Relaxed structures from a DFT study of these cases:
- Mg on Zn's site with added H near the interface of amorphous Al2O3 on amorphous InGaZn4O7
- Mg on Zn's site near the interface of amorphous Al2O3 on amorphous InGaZn4O7

They can include metastable forms and reference structures, such as a clean host or a free molecule. Learned potentials proposed many of the starting structures, and made any amorphous part.

A periodic cell (Al52Ga11In11MgO155Zn43, charge -1, net moment 1 μB), relaxed in r2SCAN:
273
Lattice="11 0 0 0 11 0 0 0 25.5228" pbc="T T T"
Al 3.612 1.349 0.041
Zn 3.552 4.39 0.052
Zn 0.549 1.33 0.23
O 5.502 3.883 0.16
O 8.554 7.749 0.165
Al 10.673 4.572 0.348
Zn 2.218 6.981 0.407
Zn 5.076 8.627 0.386
Ga 6.631 0.494 0.516
Zn 10.502 7.894 0.461
O 6.998 9.725 0.58
In 7.552 5.803 0.675
O 3.194 8.848 0.788
Zn 8.606 2.294 1.437
O 2.982 5.598 1.44
O 5.995 7.196 1.424
O 3.943 1.864 1.696
O 10.409 1.542 1.833
O 6.859 1.361 2.118
O 7.739 3.973 2.058
O 10.846 4.463 2.133
O 0.87 7.594 2.083
In 7.739 8.443 2.131
In 5.681 3.191 2.287
Zn 4.455 6.509 2.396
O 8.669 6.577 2.541
Zn 1.348 5.678 2.6
Zn 2.359 8.897 2.648
Zn 10.723 10.889 2.82
O 9.54 9.347 2.968
O 1.674 10.68 3.018
Ga 3.046 0.952 3.06
Zn 0.324 2.769 3.175
O 4.861 4.872 3.34
Zn 10.501 7.68 3.542
In 8.932 4.809 3.64
O 3.795 7.907 3.625
O 6.955 9.581 3.665
O 2.155 2.432 3.803
O 4.412 10.974 3.806
Zn 6.327 0.616 3.852
O 5.477 2.494 4.404
Zn 5.246 8.979 4.447
O 1.938 5.468 4.464
Ga 8.655 10.013 4.622
O 10.185 3.355 4.709
In 3.411 3.845 4.705
O 10.29 0.161 4.802
Zn 5.737 5.769 4.84
O 0.943 8.389 4.84
O 9.944 6.327 5.032
Zn 2.611 7.29 5.087
O 7.561 5.023 5.278
Zn 1.031 10.336 5.258
O 7.676 0.444 5.36
O 6.364 7.404 5.572
Zn 4.337 0.599 5.671
In 0.36 4.823 5.775
Zn 9.449 1.601 5.899
Ga 8.141 6.869 5.919
O 8.924 8.663 5.853
O 4.665 4.675 6.11
O 2.486 0.288 6.157
In 6.468 3.26 6.182
O 5.04 9.787 6.217
In 10.781 7.973 6.603
O 1.873 3.599 6.664
O 3.292 7.73 6.834
Zn 6.649 10.811 6.912
Zn 1.545 1.674 7.008
O 5.432 1.48 7.059
O 8.222 2.486 7.143
Zn 5.379 8.157 7.238
O 0.594 6.194 7.447
O 0.828 9.549 7.416
Zn 2.915 9.635 7.355
O 10.736 1.504 7.589
O 8.733 6.867 7.748
Zn 4.7 5.131 7.989
O 6.268 4.048 8.229
Zn 2.375 6.808 8.227
O 6.759 9.625 8.429
Zn 9.725 2.897 8.522
Ga 2.001 3.851 8.527
O 5.61 6.772 8.545
Zn 4.253 1.203 8.571
Zn 0.081 10.856 8.621
Zn 7.009 2.343 8.773
Zn 7.319 5.636 8.85
O 2.591 2.138 8.916
Zn 10.266 5.745 8.944
O 3.874 10.319 8.928
In 8.351 8.507 9.129
O 3.141 5.135 9.153
O 0.422 4.023 9.424
O 8.815 4.487 9.357
O 9.54 10.137 9.673
O 5.705 1.403 9.938
O 2.374 7.739 9.857
O 8.584 2.05 10.06
Zn 5.71 10.241 10.073
O 10.44 7.128 10.305
O 1.173 10.976 10.258
O 7.549 7.103 10.445
Zn 5.556 7.298 10.401
In 2.857 9.623 10.676
Ga 8.582 0.374 10.791
In 2.153 1.708 10.982
Ga 8.446 3.68 11.096
Ga 1.1 7.267 11.058
Zn 3.487 5.12 11.21
O 4.775 8.855 11.251
O 7.193 10.381 11.347
Ga 5.431 2.479 11.387
O 6.626 3.904 11.358
Zn 0.419 4.412 11.373
Zn 10.789 9.966 11.392
O 3.735 3.201 11.577
Mg 8.998 6.925 11.744
O 3.486 0.324 11.824
O 9.615 4.938 11.855
O 4.952 6.15 11.947
O 1.214 8.818 12.047
O 1.722 5.774 12.056
O 9.788 0.422 12.169
O 0.735 2.674 12.171
O 9.42 8.655 12.645
Zn 6.477 5.309 12.763
O 8.468 2.643 12.889
Zn 4.742 7.856 12.973
Zn 7.784 9.609 13.012
O 5.643 1.625 13.134
Ga 10.193 1.971 13.116
Al 4.124 0.539 13.422
O 8.03 6.261 13.569
Zn 0.025 8.595 13.683
Zn 9.651 5.24 13.808
O 3.02 7.53 13.88
Zn 4.301 3.277 13.996
Al 2.006 6.074 14.006
Ga 7.116 2.424 14.106
Zn 1.575 2.686 14.143
O 6.349 8.326 14.099
O 2.721 4.431 14.23
O 0.22 6.668 14.219
O 3.2 1.665 14.308
O 6.193 4.08 14.322
O 4.234 9.986 14.334
O 0.208 1.238 14.41
O 10.537 3.719 14.407
O 7.222 10.64 14.601
O 1.248 9.621 14.843
Al 7.584 7.314 14.948
Al 2.868 8.918 14.94
Al 5.8 9.757 15.241
Al 0.374 10.996 15.555
O 7.798 1.893 15.763
O 9.05 7.823 15.836
Al 8.134 0.186 15.974
Al 5.893 4.775 16.039
O 4.348 5.698 16.002
O 1.825 6.014 15.988
Al 0.187 6.714 16.043
O 9.718 10.422 15.957
O 4.59 3.251 16.135
Al 10.765 3.774 16.122
Al 2.971 4.431 16.132
O 6.831 6.372 16.213
O 1.497 3.253 16.26
O 5.327 0.162 16.547
O 10.104 5.42 16.588
O 3.19 8.416 16.591
O 6.365 8.902 16.696
O 7.39 4.156 16.974
Al 9.731 8.963 16.966
O 0.904 0.532 17.064
Al 4.83 1.787 17.082
O 0.332 8.191 17.067
O 9.848 2.862 17.247
Al 3.497 6.491 17.393
Al 1.617 1.996 17.53
Al 7.952 2.534 17.522
Al 8.536 5.378 17.526
O 7.734 0.017 17.721
Al 6.412 7.458 17.784
Al 1.924 8.654 17.827
O 3.286 1.532 17.933
O 3.065 4.722 17.924
Al 6.074 10.249 17.973
O 6.155 2.332 18.191
O 5.016 6.554 18.424
O 7.772 6.605 18.563
O 2.415 7.196 18.624
O 9.474 9.429 18.665
O 2.217 10.036 18.839
O 1.088 2.936 18.925
O 8.77 1.905 19.098
Al 10.187 3.075 19.102
O 9.161 4.579 19.084
O 5.974 8.819 19.072
Al 8.932 0.141 19.237
O 5.086 0.132 19.329
Al 3.327 0.345 19.252
Al 2.502 4.184 19.482
Al 5.731 3.089 19.708
O 6.445 4.685 20.041
O 3.934 3.096 20.097
O 1.123 5.294 20.065
Al 8.174 5.622 20.147
Al 5.183 5.926 20.069
O 0.723 8.41 20.145
Al 9.996 8.502 20.061
O 10.669 0.255 20.258
Al 2.018 6.959 20.333
Al 1.176 10.143 20.424
O 9.332 6.989 20.462
O 3.561 5.572 20.628
Al 5.035 8.637 20.567
O 7.749 10.8 20.554
O 2.442 0.418 20.792
Al 6.1 0.339 20.871
O 10.517 3.032 20.939
O 3.304 8.331 20.977
O 5.903 2.067 21.14
O 5.851 7.149 21.18
Al 0.558 4.363 21.423
O 9.513 9.185 21.64
Al 10.734 1.431 21.668
O 5.294 9.974 21.662
Al 4.253 2.625 21.842
O 2.177 3.759 22.035
O 8.361 5.543 22.019
O 1.826 6.638 22.139
Al 9.022 7.292 22.189
Al 8.399 10.479 22.227
O 0.941 10.066 22.362
O 9.225 1.125 22.521
Al 3.276 5.328 22.507
Al 2.341 0.316 22.589
O 3.959 1.14 22.764
O 4.708 4.08 22.802
Al 2.969 8.062 22.754
O 1.06 1.617 22.923
O 6.829 0.319 22.987
O 10.774 4.811 22.96
O 7.625 7.938 23
Al 5.97 7.21 23.082
O 4.207 6.819 23.152
Al 8.941 4.578 23.342
O 10.432 7.488 23.269
O 7.54 3.372 23.391
Al 10.61 9.303 23.383
Al 5.061 10.553 23.39
O 3.251 9.837 23.484
Al 7.891 1.655 23.556
Al 0.816 6.352 23.667
Al 1.638 3.259 23.773
O 8.956 9.943 23.894
Al 6.027 4.211 24
O 2.268 5.082 24.083
O 5.745 8.859 24.096
O 6.534 5.872 24.199
O 1.939 7.854 24.234
Al 7.693 8.883 24.56
O 3.024 2.736 24.744
Al 2.112 9.564 25.016
O 5.038 0.407 25.08
O 0.392 3.154 25.104
O 9.065 4.726 25.121
O 0.29 9.523 25.09
O 8.004 1.47 25.279
O 0.33 6.14 25.426
O 2.164 0.324 25.471

A periodic cell (Al52Ga11In11MgO155Zn43), relaxed in r2SCAN:
273
Lattice="11 0 0 0 11 0 0 0 25.5228" pbc="T T T"
Zn 3.565 4.394 0.048
Al 3.62 1.351 0.054
Zn 0.556 1.331 0.216
O 5.518 3.893 0.172
O 8.562 7.751 0.172
Al 10.684 4.578 0.352
Zn 2.246 6.969 0.381
Zn 10.517 7.902 0.443
Zn 5.088 8.634 0.381
Ga 6.645 0.5 0.515
O 7.005 9.73 0.58
In 7.562 5.814 0.666
O 3.207 8.84 0.791
Zn 8.619 2.304 1.429
O 2.991 5.6 1.444
O 6.011 7.197 1.431
O 3.954 1.873 1.711
O 10.424 1.558 1.842
O 6.873 1.367 2.122
O 7.762 3.985 2.069
O 10.853 4.473 2.143
O 0.872 7.603 2.092
In 7.749 8.453 2.123
In 5.7 3.198 2.28
Zn 4.461 6.52 2.388
Zn 1.354 5.701 2.589
O 8.697 6.602 2.567
Zn 2.362 8.9 2.634
Zn 10.728 10.896 2.811
O 9.542 9.367 2.957
O 1.677 10.681 3.04
Ga 3.05 0.954 3.061
Zn 0.335 2.78 3.173
O 4.87 4.88 3.331
Zn 10.484 7.685 3.534
In 8.947 4.822 3.646
O 3.796 7.91 3.625
O 6.952 9.585 3.654
O 2.163 2.436 3.811
O 4.408 10.985 3.825
Zn 6.315 0.624 3.853
O 5.492 2.515 4.389
Zn 5.263 8.96 4.446
O 1.952 5.465 4.453
Ga 8.648 10.019 4.604
O 10.205 3.37 4.713
In 3.429 3.847 4.678
O 10.286 0.167 4.799
Zn 5.739 5.759 4.839
O 0.925 8.374 4.85
O 9.959 6.305 5.046
Zn 2.608 7.304 5.081
Zn 1.016 10.319 5.246
O 7.566 5.022 5.279
O 7.672 0.443 5.356
O 6.355 7.391 5.575
Zn 4.312 0.542 5.699
In 0.382 4.827 5.761
O 8.924 8.642 5.799
Zn 9.444 1.581 5.916
Ga 8.13 6.867 5.921
O 4.654 4.667 6.104
O 2.458 0.257 6.176
In 6.462 3.248 6.181
O 5.066 9.768 6.209
In 10.755 7.949 6.607
O 1.851 3.59 6.662
O 3.274 7.733 6.834
Zn 6.652 10.806 6.912
O 5.413 1.471 7.043
Zn 1.542 1.66 7.022
O 8.217 2.481 7.139
Zn 5.366 8.162 7.251
O 0.589 6.171 7.439
O 0.784 9.525 7.428
Zn 2.849 9.611 7.399
O 10.727 1.499 7.59
O 8.758 6.9 7.74
Zn 4.698 5.125 7.986
O 6.267 4.047 8.214
Zn 2.369 6.795 8.224
O 6.761 9.621 8.428
Zn 9.723 2.886 8.535
Ga 1.996 3.842 8.525
O 5.61 6.766 8.54
Zn 4.253 1.191 8.575
Zn 0.069 10.853 8.63
Zn 7.008 2.352 8.781
O 2.58 2.124 8.89
Zn 7.315 5.635 8.861
O 3.863 10.308 8.921
Zn 10.263 5.739 8.956
O 3.134 5.131 9.134
In 8.347 8.513 9.161
O 8.81 4.483 9.344
O 0.414 4.016 9.414
O 9.534 10.143 9.674
O 2.356 7.746 9.84
O 5.707 1.397 9.931
O 8.578 2.049 10.058
Zn 5.706 10.236 10.077
O 10.43 7.134 10.296
O 1.173 10.973 10.252
O 7.546 7.085 10.44
Zn 5.549 7.287 10.402
In 2.855 9.617 10.686
Ga 8.577 0.377 10.801
In 2.152 1.702 10.977
Ga 8.44 3.677 11.102
Ga 1.092 7.271 11.052
Zn 3.481 5.113 11.222
O 4.774 8.847 11.245
O 6.617 3.907 11.342
O 7.199 10.359 11.337
Ga 5.422 2.478 11.382
Zn 0.418 4.407 11.374
Zn 10.789 9.976 11.406
O 3.719 3.191 11.514
O 3.495 0.321 11.814
O 9.614 4.936 11.845
Mg 8.995 6.921 11.751
O 4.95 6.145 11.943
O 1.717 5.773 12.037
O 1.215 8.819 12.041
O 9.789 0.434 12.169
O 0.737 2.672 12.161
O 9.423 8.66 12.631
Zn 6.473 5.303 12.767
O 8.463 2.643 12.878
Zn 4.747 7.852 12.978
Zn 7.784 9.605 13.018
O 5.643 1.629 13.122
Ga 10.195 1.981 13.125
Al 4.131 0.532 13.415
O 8.03 6.259 13.562
Zn 0.022 8.594 13.684
Zn 9.65 5.235 13.805
O 3.019 7.526 13.869
Zn 4.316 3.265 14.045
Al 2.002 6.07 14.006
Ga 7.119 2.421 14.105
Zn 1.585 2.68 14.141
O 6.358 8.325 14.096
O 2.73 4.427 14.215
O 0.21 6.663 14.196
O 3.208 1.659 14.3
O 6.199 4.079 14.325
O 4.239 9.978 14.328
O 0.224 1.228 14.397
O 10.526 3.703 14.398
O 7.222 10.645 14.596
O 1.25 9.613 14.84
Al 7.592 7.311 14.949
Al 2.871 8.91 14.937
Al 5.804 9.758 15.243
Al 0.379 10.992 15.551
O 7.805 1.895 15.758
O 9.073 7.814 15.824
Al 8.139 0.187 15.971
Al 5.897 4.778 16.047
O 4.348 5.701 15.999
O 1.806 6.006 15.961
Al 0.168 6.717 16.026
O 9.72 10.418 15.95
O 4.596 3.252 16.141
Al 10.764 3.768 16.116
Al 2.959 4.446 16.129
O 6.836 6.373 16.212
O 1.498 3.252 16.25
O 5.332 0.16 16.545
O 10.1 5.412 16.573
O 3.196 8.406 16.587
O 6.388 8.904 16.694
O 7.393 4.154 16.98
Al 9.738 8.961 16.965
O 0.908 0.532 17.058
Al 4.837 1.785 17.089
O 0.337 8.186 17.065
O 9.852 2.857 17.246
Al 3.52 6.497 17.403
Al 1.62 1.995 17.524
Al 7.957 2.529 17.525
Al 8.545 5.37 17.53
O 7.741 0.028 17.72
Al 6.428 7.46 17.786
Al 1.928 8.649 17.825
O 3.289 1.534 17.932
O 3.063 4.732 17.918
Al 6.084 10.25 17.971
O 6.161 2.331 18.196
O 5.035 6.549 18.427
O 7.789 6.606 18.56
O 2.43 7.198 18.628
O 9.478 9.43 18.664
O 2.22 10.034 18.835
O 1.095 2.939 18.919
O 8.777 1.908 19.104
Al 10.196 3.074 19.103
O 9.176 4.58 19.087
O 5.98 8.82 19.071
Al 8.94 0.144 19.239
Al 3.33 0.343 19.246
O 5.09 0.131 19.323
Al 2.506 4.185 19.473
Al 5.74 3.095 19.712
O 6.458 4.689 20.049
O 3.94 3.107 20.096
O 1.137 5.293 20.071
Al 8.187 5.622 20.148
Al 5.195 5.93 20.076
O 0.73 8.408 20.146
Al 10.002 8.503 20.061
O 10.676 0.254 20.26
Al 2.027 6.96 20.335
Al 1.184 10.142 20.42
O 9.338 6.992 20.467
O 3.573 5.581 20.635
Al 5.042 8.645 20.568
O 7.755 10.803 20.556
O 2.449 0.422 20.789
Al 6.104 0.344 20.858
O 10.532 3.03 20.942
O 3.311 8.339 20.982
O 5.905 2.068 21.142
O 5.858 7.157 21.186
Al 0.572 4.361 21.427
O 9.522 9.187 21.645
Al 10.743 1.429 21.67
O 5.301 9.984 21.664
Al 4.255 2.632 21.842
O 2.191 3.758 22.049
O 8.373 5.544 22.026
O 1.834 6.64 22.145
Al 9.03 7.294 22.192
Al 8.404 10.483 22.229
O 0.953 10.066 22.361
O 9.234 1.127 22.525
Al 3.287 5.334 22.51
Al 2.352 0.318 22.583
O 3.963 1.148 22.77
O 4.716 4.082 22.813
Al 2.975 8.07 22.755
O 1.067 1.614 22.937
O 6.839 0.321 23.003
O 10.789 4.808 22.97
O 7.633 7.938 23.006
Al 5.976 7.217 23.083
O 4.213 6.827 23.162
Al 8.955 4.578 23.345
O 10.438 7.49 23.279
O 7.552 3.375 23.402
Al 10.618 9.308 23.378
Al 5.071 10.568 23.391
O 3.258 9.847 23.495
Al 7.903 1.657 23.559
Al 0.822 6.355 23.666
Al 1.646 3.261 23.779
O 8.966 9.946 23.898
Al 6.039 4.215 24.002
O 2.28 5.089 24.094
O 5.755 8.866 24.098
O 6.538 5.878 24.209
O 1.942 7.863 24.235
Al 7.701 8.888 24.557
O 3.027 2.737 24.761
Al 2.122 9.57 25.02
O 5.048 0.415 25.091
O 0.399 3.157 25.115
O 9.075 4.73 25.13
O 0.298 9.537 25.092
O 8.023 1.474 25.285
O 0.343 6.145 25.434
O 2.176 0.321 25.517

A periodic cell (Al52Ga11In11MgO155Zn43), relaxed in HSE06:
273
Lattice="11 0 0 0 11 0 0 0 25.5228" pbc="T T T"
Al 3.621 1.346 0.033
Zn 3.571 4.39 0.036
Zn 0.561 1.344 0.189
O 5.519 3.884 0.162
O 8.565 7.762 0.165
Al 10.694 4.589 0.327
Zn 2.243 6.976 0.358
Zn 10.522 7.908 0.419
Zn 5.093 8.636 0.362
Ga 6.647 0.5 0.494
O 7.007 9.731 0.562
In 7.58 5.828 0.659
O 3.204 8.842 0.766
Zn 8.622 2.297 1.414
O 3.001 5.614 1.42
O 6.016 7.204 1.413
O 3.96 1.862 1.69
O 10.438 1.558 1.827
O 6.872 1.364 2.099
O 7.776 3.984 2.057
O 10.875 4.482 2.109
O 0.872 7.605 2.089
In 7.751 8.456 2.102
In 5.723 3.199 2.26
Zn 4.466 6.527 2.373
O 8.662 6.591 2.545
Zn 1.367 5.705 2.568
Zn 2.369 8.907 2.607
Zn 10.725 10.901 2.802
O 9.538 9.365 2.943
Ga 3.058 0.965 3.048
O 1.685 10.689 3.038
Zn 0.338 2.802 3.154
O 4.877 4.88 3.304
Zn 10.493 7.7 3.533
In 8.941 4.83 3.636
O 3.798 7.918 3.615
O 6.958 9.582 3.628
O 4.406 0.021 3.841
O 2.183 2.455 3.793
Zn 6.311 0.647 3.851
O 5.55 2.547 4.359
O 1.961 5.468 4.443
Zn 5.289 8.946 4.439
In 3.443 3.866 4.63
Ga 8.638 10.007 4.587
O 10.213 3.406 4.683
O 10.271 0.16 4.786
Zn 5.757 5.722 4.834
O 0.922 8.38 4.861
O 9.963 6.309 5.021
Zn 2.61 7.32 5.074
Zn 1.006 10.323 5.22
O 7.582 5.023 5.279
O 7.668 0.419 5.355
O 6.344 7.372 5.562
Zn 4.26 0.48 5.725
In 0.388 4.838 5.737
O 8.922 8.626 5.771
Zn 9.416 1.539 5.941
Ga 8.12 6.864 5.908
O 4.641 4.642 6.084
O 2.409 0.237 6.207
In 6.447 3.225 6.182
O 5.08 9.746 6.197
In 10.738 7.939 6.591
O 1.802 3.594 6.681
O 3.242 7.733 6.847
Zn 6.626 10.807 6.911
O 5.372 1.463 7.024
Zn 1.516 1.671 7.037
O 8.187 2.462 7.143
Zn 5.322 8.137 7.235
O 0.555 6.169 7.425
Zn 2.77 9.594 7.449
O 0.734 9.485 7.467
O 10.699 1.478 7.603
O 8.733 6.916 7.731
Zn 4.687 5.124 7.972
O 6.257 4.05 8.191
Zn 2.327 6.791 8.236
Zn 9.702 2.871 8.55
Ga 1.97 3.842 8.536
O 5.602 6.762 8.539
O 6.754 9.653 8.451
Zn 4.234 1.189 8.58
Zn 0.039 10.834 8.651
Zn 6.992 2.373 8.803
Zn 7.311 5.637 8.844
O 2.556 2.127 8.903
O 3.83 10.308 8.927
Zn 10.252 5.737 8.972
O 3.119 5.128 9.118
In 8.313 8.518 9.14
O 0.397 4.021 9.431
O 8.791 4.478 9.354
O 9.502 10.124 9.691
O 5.684 1.41 9.935
O 2.345 7.749 9.851
O 8.56 2.048 10.077
Zn 5.699 10.249 10.1
O 10.445 7.106 10.325
O 1.167 10.965 10.262
O 7.548 7.103 10.432
Zn 5.547 7.284 10.406
In 2.846 9.616 10.694
Ga 8.568 0.374 10.814
In 2.142 1.689 10.984
Ga 8.428 3.675 11.116
Ga 1.1 7.264 11.076
Zn 3.478 5.103 11.236
O 4.761 8.846 11.241
Ga 5.404 2.47 11.4
O 6.61 3.888 11.368
Zn 0.404 4.405 11.396
Zn 10.773 9.953 11.406
O 7.178 10.397 11.375
O 3.705 3.18 11.502
Mg 8.99 6.928 11.748
O 3.482 0.318 11.825
O 9.595 4.93 11.86
O 4.951 6.146 11.949
O 1.719 5.768 12.057
O 1.213 8.816 12.052
O 9.794 0.432 12.16
O 0.732 2.66 12.163
O 9.423 8.658 12.643
Zn 6.466 5.295 12.787
O 8.467 2.635 12.902
Zn 4.737 7.858 12.98
Zn 7.78 9.603 13.03
O 5.628 1.635 13.142
Ga 10.194 1.966 13.124
Al 4.115 0.534 13.426
O 8.021 6.265 13.576
Zn 0.026 8.588 13.699
Zn 9.653 5.251 13.818
O 3.016 7.534 13.889
Al 2.012 6.072 14.032
Ga 7.119 2.416 14.121
Zn 4.313 3.25 14.089
O 6.351 8.333 14.103
Zn 1.569 2.691 14.155
O 2.735 4.431 14.237
O 0.224 6.668 14.227
O 3.188 1.66 14.298
O 6.196 4.07 14.345
O 4.232 9.986 14.345
O 0.202 1.238 14.419
O 10.547 3.726 14.411
O 7.223 10.644 14.615
O 1.246 9.627 14.856
Al 7.577 7.318 14.961
Al 2.862 8.918 14.954
Al 5.801 9.762 15.252
Al 0.374 0.003 15.569
O 7.801 1.889 15.777
O 9.045 7.83 15.838
Al 8.13 0.182 15.993
O 4.348 5.691 16.015
O 1.821 6.008 15.987
O 9.719 10.425 15.97
Al 10.773 3.782 16.125
Al 2.965 4.441 16.149
Al 5.898 4.778 16.06
Al 0.19 6.714 16.05
O 4.597 3.245 16.165
O 6.819 6.375 16.216
O 1.502 3.26 16.267
O 5.336 0.164 16.558
O 10.105 5.425 16.587
O 3.184 8.407 16.598
O 6.364 8.9 16.7
O 7.397 4.16 16.982
Al 9.732 8.963 16.97
O 0.909 0.55 17.068
Al 4.845 1.782 17.116
O 0.331 8.186 17.072
O 9.851 2.886 17.253
Al 3.511 6.494 17.408
Al 1.625 2.005 17.538
Al 7.965 2.541 17.528
Al 8.554 5.365 17.544
O 7.738 0.006 17.733
Al 6.422 7.455 17.787
Al 1.921 8.646 17.835
O 3.291 1.532 17.945
O 3.067 4.731 17.933
Al 6.082 10.242 17.976
O 6.171 2.339 18.21
O 5.025 6.558 18.434
O 7.782 6.598 18.56
O 2.42 7.193 18.629
O 9.486 9.431 18.669
O 2.215 10.033 18.838
O 1.096 2.946 18.929
O 8.792 1.898 19.087
Al 10.199 3.075 19.105
O 9.17 4.578 19.1
O 5.986 8.817 19.076
Al 8.941 0.138 19.238
Al 3.33 0.334 19.248
O 5.089 0.127 19.322
Al 2.512 4.189 19.488
Al 5.741 3.101 19.72
O 3.946 3.112 20.105
O 6.453 4.695 20.053
O 1.14 5.293 20.075
Al 8.181 5.629 20.149
Al 5.193 5.934 20.077
O 0.732 8.41 20.149
Al 10.006 8.508 20.064
O 10.675 0.251 20.261
Al 2.032 6.957 20.336
Al 1.181 10.144 20.421
O 9.326 7.004 20.462
O 3.574 5.579 20.636
Al 5.05 8.643 20.568
O 7.759 10.809 20.557
O 2.449 0.417 20.785
Al 6.107 0.345 20.855
O 10.534 3.027 20.942
O 3.322 8.332 20.975
O 5.905 2.067 21.142
O 5.861 7.157 21.188
Al 0.574 4.356 21.423
O 9.523 9.19 21.644
Al 10.749 1.425 21.666
O 5.305 9.987 21.656
Al 4.261 2.632 21.844
O 2.192 3.76 22.041
O 8.377 5.549 22.02
O 1.843 6.639 22.137
Al 9.03 7.297 22.186
Al 8.41 10.49 22.224
O 0.95 10.078 22.356
O 9.24 1.129 22.523
Al 3.288 5.333 22.505
Al 2.352 0.321 22.575
Al 2.987 8.065 22.743
O 3.962 1.148 22.765
O 4.718 4.078 22.817
O 1.072 1.619 22.926
O 6.843 0.325 22.992
O 10.789 4.815 22.958
O 7.637 7.931 23.007
Al 5.981 7.214 23.08
O 4.219 6.822 23.158
Al 8.958 4.588 23.338
O 10.442 7.492 23.263
O 7.561 3.381 23.399
Al 10.619 9.308 23.362
Al 5.072 10.567 23.378
Al 7.904 1.66 23.545
O 3.261 9.847 23.477
Al 0.826 6.357 23.647
Al 1.65 3.266 23.765
O 8.967 9.946 23.888
Al 6.046 4.216 24
O 2.282 5.089 24.082
O 5.758 8.867 24.08
O 6.543 5.876 24.211
O 1.945 7.868 24.21
Al 7.703 8.89 24.546
O 3.015 2.734 24.759
Al 2.123 9.571 24.992
O 5.05 0.412 25.075
O 0.395 3.166 25.088
O 9.081 4.747 25.118
O 0.303 9.535 25.071
O 8.02 1.474 25.267
O 0.35 6.156 25.413
O 2.176 0.32 25.493
